Relaxed structures from a DFT study of HfCp(NMe2)3 adsorbed on hydroxylated anatase TiO2(001), with 4.7 terminal OH per nm²

They can include metastable forms and reference structures, such as a clean host or a free molecule. Learned potentials proposed many of the starting structures, and made any amorphous part.

A slab (C11H35HfN3O78Ti36), relaxed in r2SCAN+rVV10 with the first 63 atoms held:
164
Lattice="11.3252 0 0 0 11.3252 0 0 0 36" pbc="T T F"
H 8.209 0.358 5
H 1.219 0.565 5.51
H 5.074 3.08 5.616
O 7.602 0.597 5.709
H 11.316 2.146 5.725
O 0.296 0.587 5.818
O 3.492 0.589 5.821
H 3.692 1.567 5.768
H 7.426 2.144 5.76
O 11.254 3.138 5.788
O 4.137 3.077 5.883
O 7.269 3.125 5.881
O 0.017 5.879 6.621
O 3.733 5.895 6.627
O 7.56 5.909 6.598
O 11.28 9.149 6.622
O 3.805 9.166 6.598
O 7.571 9.197 6.658
Ti 11.31 4.165 7.205
Ti 3.755 10.856 7.22
Ti 7.536 10.867 7.233
Ti 3.772 4.221 7.28
Ti 7.527 4.213 7.252
Ti 11.322 10.812 7.269
Ti -0.001 7.499 7.414
Ti 3.772 7.538 7.405
Ti 7.549 7.511 7.417
O 9.453 11.131 7.65
O 5.666 11.151 7.643
O 1.909 3.917 7.657
O 9.411 4.004 7.693
O 5.644 4.198 7.778
O 5.663 7.532 7.775
O 9.434 7.519 7.785
O 1.884 7.566 7.78
O 1.871 10.9 7.752
O 3.765 3.738 9.233
O 7.541 3.722 9.218
O 11.323 3.737 9.187
O 7.551 11.246 9.197
O 11.315 11.25 9.237
O 3.781 11.277 9.204
O 3.774 7.502 9.328
O 7.546 7.479 9.333
O 11.324 7.494 9.337
Ti 1.874 3.714 9.639
Ti 9.431 3.734 9.633
Ti 5.655 11.305 9.639
Ti 9.438 11.298 9.65
Ti 5.659 3.75 9.663
Ti 1.887 7.501 9.727
Ti 5.658 7.518 9.728
Ti 9.437 7.51 9.728
Ti 1.89 11.271 9.658
O 1.877 1.839 10.058
O 5.665 1.846 10.059
O 9.434 1.844 10.06
O 1.883 5.615 10.093
O 5.657 5.631 10.125
O 9.435 5.617 10.103
O 1.894 9.389 10.119
O 5.66 9.404 10.093
O 9.427 9.398 10.096
O 5.643 11.285 11.599
O 9.443 11.296 11.639
O 1.872 3.722 11.671
O 5.662 3.721 11.693
O 9.434 3.724 11.679
O 1.884 7.512 11.673
O 5.665 7.518 11.701
O 9.426 7.509 11.687
O 1.885 11.295 11.656
Ti 1.887 9.413 12.04
Ti 5.655 9.408 12.03
Ti 9.431 9.414 12.029
Ti 5.649 1.825 12.073
Ti 1.884 1.861 12.104
Ti 9.437 1.865 12.098
Ti 1.88 5.611 12.096
Ti 5.667 5.586 12.124
Ti 9.432 5.601 12.127
O 3.771 9.411 12.438
O 7.544 9.423 12.424
O 11.321 9.387 12.428
O 3.762 1.848 12.531
O 7.551 1.821 12.503
O 3.777 5.623 12.527
O 11.321 5.596 12.541
O 11.319 1.817 12.553
O 7.54 5.612 12.575
O 5.664 1.38 13.954
O 1.896 6.013 13.995
O 1.881 9.431 13.994
O 9.434 9.41 13.979
O 5.659 9.489 13.982
O 1.888 1.702 14.094
O 9.413 1.7 14.092
O 5.63 5.769 14.117
O 9.449 5.872 14.07
Ti 7.543 9.411 14.344
Ti 11.319 9.399 14.341
Ti 3.773 9.434 14.36
Ti 0.008 1.435 14.526
Ti 3.792 1.411 14.507
Ti 7.535 1.391 14.456
Ti 0.01 6.079 14.512
Ti 3.771 6.095 14.482
Ti 7.552 6.051 14.557
O 0.004 7.785 15.136
O 3.81 7.776 15.114
O 7.503 7.771 15.106
O 7.61 11.059 15.14
O 11.298 11.089 15.106
O 3.728 11.06 15.176
O 7.113 2.536 15.833
O 4.135 2.514 15.864
H 3.878 3.482 15.947
O 0.228 5.016 15.908
O 3.424 4.97 15.909
O 11.297 2.473 16.042
H 6.151 2.557 16.02
H 0.083 4.034 16.037
O 7.613 5.072 16.017
H 7.521 4.085 16.056
H 2.489 4.966 16.178
H 9.348 0.292 16.822
H 10.838 2.107 16.821
H 9.259 8.069 16.834
H 6.463 10.939 17.372
H 10.362 9.267 17.527
H 7.173 7.676 17.694
C 9.547 0.695 17.805
C 9.632 8.496 17.774
H 5.237 0.747 17.97
H 4.942 10.329 18.037
H 7.878 2.139 18.106
C 5.719 11.1 18.158
H 10.168 7.684 18.29
H 0.051 10.902 18.446
C 8.753 1.646 18.498
N 8.544 9.028 18.571
C 10.598 0.288 18.674
C 7.501 8.015 18.686
H 7.859 7.123 19.224
H 6.631 8.409 19.214
N 6.328 11.035 19.473
Hf 8.345 10.79 19.616
C 9.304 1.807 19.791
C 10.443 0.974 19.894
H 4.889 0.939 20.422
H 4.544 10.531 20.479
C 5.358 11.273 20.517
H 8.916 2.458 20.561
H 11.075 0.865 20.762
H 7.664 8.528 21.255
H 5.831 11.211 21.497
N 8.513 10.429 21.616
C 8.05 9.131 22.079
H 9.327 0.87 22.417
H 8.861 8.559 22.554
C 9.011 11.202 22.731
H 7.244 9.237 22.82
H 9.867 10.709 23.218
H 8.236 0.003 23.502

A slab (C11H35HfN3O78Ti36), relaxed in r2SCAN+rVV10 with the first 63 atoms held:
164
Lattice="11.3252 0 0 0 11.3252 0 0 0 36" pbc="T T F"
H 8.209 0.358 5
H 1.219 0.565 5.51
H 5.074 3.08 5.616
O 7.602 0.597 5.709
H 11.316 2.146 5.725
O 0.296 0.587 5.818
O 3.492 0.589 5.821
H 3.692 1.567 5.768
H 7.426 2.144 5.76
O 11.254 3.138 5.788
O 4.137 3.077 5.883
O 7.269 3.125 5.881
O 0.017 5.879 6.621
O 3.733 5.895 6.627
O 7.56 5.909 6.598
O 11.28 9.149 6.622
O 3.805 9.166 6.598
O 7.571 9.197 6.658
Ti 11.31 4.165 7.205
Ti 3.755 10.856 7.22
Ti 7.536 10.867 7.233
Ti 3.772 4.221 7.28
Ti 7.527 4.213 7.252
Ti 11.322 10.812 7.269
Ti -0.001 7.499 7.414
Ti 3.772 7.538 7.405
Ti 7.549 7.511 7.417
O 9.453 11.131 7.65
O 5.666 11.151 7.643
O 1.909 3.917 7.657
O 9.411 4.004 7.693
O 5.644 4.198 7.778
O 5.663 7.532 7.775
O 9.434 7.519 7.785
O 1.884 7.566 7.78
O 1.871 10.9 7.752
O 3.765 3.738 9.233
O 7.541 3.722 9.218
O 11.323 3.737 9.187
O 7.551 11.246 9.197
O 11.315 11.25 9.237
O 3.781 11.277 9.204
O 3.774 7.502 9.328
O 7.546 7.479 9.333
O 11.324 7.494 9.337
Ti 1.874 3.714 9.639
Ti 9.431 3.734 9.633
Ti 5.655 11.305 9.639
Ti 9.438 11.298 9.65
Ti 5.659 3.75 9.663
Ti 1.887 7.501 9.727
Ti 5.658 7.518 9.728
Ti 9.437 7.51 9.728
Ti 1.89 11.271 9.658
O 1.877 1.839 10.058
O 5.665 1.846 10.059
O 9.434 1.844 10.06
O 1.883 5.615 10.093
O 5.657 5.631 10.125
O 9.435 5.617 10.103
O 1.894 9.389 10.119
O 5.66 9.404 10.093
O 9.427 9.398 10.096
O 5.646 11.281 11.588
O 9.466 11.297 11.645
O 1.875 3.725 11.672
O 5.663 3.72 11.697
O 9.43 3.726 11.679
O 1.9 7.51 11.667
O 5.663 7.52 11.698
O 9.418 7.507 11.684
O 1.857 11.3 11.671
Ti 1.883 9.418 12.039
Ti 5.659 9.408 12.029
Ti 9.437 9.415 12.029
Ti 5.654 1.816 12.07
Ti 1.837 1.867 12.14
Ti 9.471 1.864 12.116
Ti 1.891 5.612 12.087
Ti 5.67 5.582 12.114
Ti 9.431 5.598 12.114
O 3.773 9.437 12.433
O 7.547 9.432 12.424
O 11.322 9.36 12.422
O 3.751 1.845 12.536
O 7.554 1.815 12.495
O 0 5.612 12.53
O 3.784 5.63 12.516
O 11.315 1.866 12.587
O 7.542 5.626 12.563
O 5.664 1.291 13.92
O 1.904 6.011 13.991
O 1.886 9.35 13.988
O 9.435 9.373 13.977
O 5.661 9.452 13.983
O 9.401 1.68 14.107
O 5.637 5.781 14.107
O 9.451 5.839 14.065
O 1.885 1.756 14.154
Ti 11.321 9.345 14.339
Ti 7.546 9.383 14.345
Ti 7.53 1.341 14.424
Ti 3.772 9.428 14.351
Ti 3.782 1.411 14.469
Ti 0.012 6.021 14.486
Ti 7.557 6.049 14.537
Ti 3.779 6.109 14.464
Ti 11.3 1.448 14.696
O 7.53 7.749 15.136
O 3.822 7.776 15.124
O 0.017 11.018 15.068
O 11.309 7.711 15.153
O 7.608 11.017 15.153
O 3.7 11.059 15.154
O 4.29 2.543 15.778
O 7.085 2.515 15.768
O 0.248 4.804 15.777
H 6.106 2.535 15.913
H 4.006 3.502 15.867
H 7.42 4.023 15.904
O 3.457 4.964 15.882
H 0.05 3.843 15.958
O 7.597 5.006 15.965
H 2.507 4.891 16.081
O 11.12 2.23 16.258
H 9.397 10.957 16.669
H 2.313 2.998 16.943
H 9.18 3.253 17.069
H 0.572 10.225 17.351
H 3.396 0.721 17.508
C 9.81 10.932 17.665
C 2.041 2.934 17.998
H 10.695 4.846 17.951
H 9.027 5.423 18.02
C 11.116 10.532 18.027
N 9.239 3.31 18.085
H 1.21 3.638 18.168
H 7.233 3.99 18.189
H 7.428 2.232 18.282
C 2.807 0.701 18.431
N 1.668 1.58 18.36
C 9.723 4.675 18.406
Hf 10.992 1.653 18.508
C 7.853 3.183 18.588
H 2.878 3.312 18.601
H 2.49 10.998 18.605
H 8.108 0.325 18.911
C 9.133 11.317 18.85
H 3.48 0.992 19.252
C 11.244 10.674 19.43
H 9.815 4.766 19.486
H 7.854 3.257 19.672
C 10.015 11.146 19.938
H 0.803 10.476 20.016
N 11.102 2.601 20.358
H 1.871 2.786 20.487
H 9.065 2.319 20.832
H 9.803 0.04 20.972
C 0.979 2.961 21.083
C 9.979 2.728 21.261
H 0.969 4.02 21.386
H 9.777 3.774 21.544
H 1.077 2.372 22.009
H 10.162 2.184 22.203

A slab (C11H35HfN3O78Ti36), relaxed in r2SCAN+rVV10 with the first 63 atoms held:
164
Lattice="11.3252 0 0 0 11.3252 0 0 0 36" pbc="T T F"
H 8.209 0.358 5
H 1.219 0.565 5.51
H 5.074 3.08 5.616
O 7.602 0.597 5.709
H 11.316 2.146 5.725
O 0.296 0.587 5.818
O 3.492 0.589 5.821
H 3.692 1.567 5.768
H 7.426 2.144 5.76
O 11.254 3.138 5.788
O 4.137 3.077 5.883
O 7.269 3.125 5.881
O 0.017 5.879 6.621
O 3.733 5.895 6.627
O 7.56 5.909 6.598
O 11.28 9.149 6.622
O 3.805 9.166 6.598
O 7.571 9.197 6.658
Ti 11.31 4.165 7.205
Ti 3.755 10.856 7.22
Ti 7.536 10.867 7.233
Ti 3.772 4.221 7.28
Ti 7.527 4.213 7.252
Ti 11.322 10.812 7.269
Ti -0.001 7.499 7.414
Ti 3.772 7.538 7.405
Ti 7.549 7.511 7.417
O 9.453 11.131 7.65
O 5.666 11.151 7.643
O 1.909 3.917 7.657
O 9.411 4.004 7.693
O 5.644 4.198 7.778
O 5.663 7.532 7.775
O 9.434 7.519 7.785
O 1.884 7.566 7.78
O 1.871 10.9 7.752
O 3.765 3.738 9.233
O 7.541 3.722 9.218
O 11.323 3.737 9.187
O 7.551 11.246 9.197
O 11.315 11.25 9.237
O 3.781 11.277 9.204
O 3.774 7.502 9.328
O 7.546 7.479 9.333
O 11.324 7.494 9.337
Ti 1.874 3.714 9.639
Ti 9.431 3.734 9.633
Ti 5.655 11.305 9.639
Ti 9.438 11.298 9.65
Ti 5.659 3.75 9.663
Ti 1.887 7.501 9.727
Ti 5.658 7.518 9.728
Ti 9.437 7.51 9.728
Ti 1.89 11.271 9.658
O 1.877 1.839 10.058
O 5.665 1.846 10.059
O 9.434 1.844 10.06
O 1.883 5.615 10.093
O 5.657 5.631 10.125
O 9.435 5.617 10.103
O 1.894 9.389 10.119
O 5.66 9.404 10.093
O 9.427 9.398 10.096
O 5.639 11.285 11.602
O 9.472 11.297 11.646
O 1.876 3.716 11.673
O 5.672 3.715 11.696
O 9.416 3.719 11.677
O 1.89 7.515 11.651
O 5.665 7.518 11.701
O 9.416 7.507 11.684
O 1.861 11.292 11.662
Ti 1.877 9.413 12.043
Ti 5.66 9.407 12.03
Ti 9.44 9.416 12.031
Ti 5.648 1.823 12.079
Ti 1.867 1.862 12.118
Ti 9.451 1.873 12.108
Ti 1.866 5.618 12.079
Ti 5.671 5.583 12.12
Ti 9.432 5.605 12.127
O 11.324 9.32 12.438
O 3.768 9.391 12.437
O 7.548 9.424 12.422
O 3.756 1.83 12.525
O 7.565 1.785 12.516
O 3.776 5.603 12.515
O 11.319 5.553 12.512
O 11.312 1.821 12.593
O 7.532 5.609 12.572
O 1.898 6.187 13.924
O 5.66 1.428 13.965
O 1.882 9.438 14.006
O 9.433 9.432 13.977
O 5.665 9.508 13.977
O 1.888 1.715 14.107
O 9.419 1.8 14.147
O 5.624 5.811 14.11
O 9.435 5.912 14.053
Ti 7.549 9.439 14.344
Ti 3.754 6.13 14.431
Ti 3.776 9.43 14.352
Ti 11.317 9.363 14.361
Ti 3.786 1.412 14.497
Ti 7.545 1.423 14.467
Ti 0.02 6.05 14.49
Ti 7.552 6.092 14.543
Ti 11.321 1.466 14.596
O 3.836 7.797 15.138
O 7.518 7.809 15.124
O 11.284 11.106 15.06
O 11.3 7.794 15.205
O 3.745 11.068 15.164
O 7.615 11.091 15.151
O 0.339 4.819 15.627
H 2.269 4.867 15.725
O 7.084 2.58 15.828
O 3.252 4.928 15.751
O 4.073 2.499 15.901
H 3.811 3.466 15.889
H 6.128 2.564 16.035
H 0.117 3.374 16.028
H 7.433 4.103 15.993
O 7.595 5.089 15.992
O 0.106 2.371 16.239
H 1.822 10.895 16.659
H 1.608 3.766 17.218
H 11.261 9.492 17.177
H 8.669 1.034 17.315
H 9.124 3.689 17.299
H 2.175 0.976 17.64
C 1.725 11.291 17.674
N 0.338 0.016 18.097
H 0.072 5.316 18.073
H 1.733 5.926 18.119
C 11.036 10.049 18.096
C 8.959 1.639 18.161
C 9.201 3.03 18.15
N 1.551 3.812 18.233
H 9.953 10.142 18.173
H 3.568 4.459 18.295
H 2.36 10.702 18.35
H 3.343 2.706 18.453
C 1.05 5.175 18.527
Hf 0.078 1.932 18.597
C 2.94 3.677 18.73
H 0.065 9.423 18.93
C 9.2 1.164 19.473
C 9.595 3.412 19.459
H 0.985 5.309 19.606
H 9.114 0.142 19.809
H 2.944 3.763 19.812
H 9.84 4.414 19.778
C 9.58 2.26 20.277
H 1.456 10.962 20.291
N 1.162 1.719 20.358
C 1.521 0.467 20.99
H 0.886 3.726 20.954
H 9.836 2.218 21.323
H 2.545 0.499 21.393
C 1.218 2.765 21.353
H 0.856 0.239 21.842
H 2.236 2.904 21.75
H 0.577 2.539 22.223

The free adsorbate (C11H23HfN3), relaxed in r2SCAN+rVV10:
38
C11H23HfN3
Hf -0.254 0.188 -0.043
C -2.772 0.473 0.239
C -2.147 1.472 1.016
C -1.494 2.367 0.132
C -1.724 1.924 -1.19
C -2.507 0.75 -1.125
H -3.337 -0.365 0.619
H -2.151 1.538 2.093
H -0.919 3.234 0.426
H -1.347 2.385 -2.09
H -2.84 0.17 -1.972
C 0.203 -0.249 2.922
N 0.807 0.243 1.702
C 2.107 0.821 1.954
H 0.837 -1.008 3.405
H 0.038 0.553 3.661
H -0.764 -0.719 2.719
H 2.558 1.163 1.022
H 2.052 1.677 2.644
H 2.79 0.087 2.411
C 1.942 -0.31 -2.17
N 1.208 0.661 -1.384
C 1.625 2.005 -1.718
H 3.024 -0.242 -1.982
H 1.621 -1.325 -1.933
H 1.792 -0.153 -3.249
H 1.441 2.242 -2.779
H 1.098 2.746 -1.113
H 2.702 2.145 -1.541
C -1.692 -2.594 -0.792
N -0.59 -1.818 -0.268
C 0.456 -2.716 0.203
H -2.106 -3.27 -0.028
H -2.498 -1.953 -1.145
H -1.373 -3.225 -1.634
H 1.296 -2.155 0.619
H 0.838 -3.347 -0.614
H 0.08 -3.392 0.985
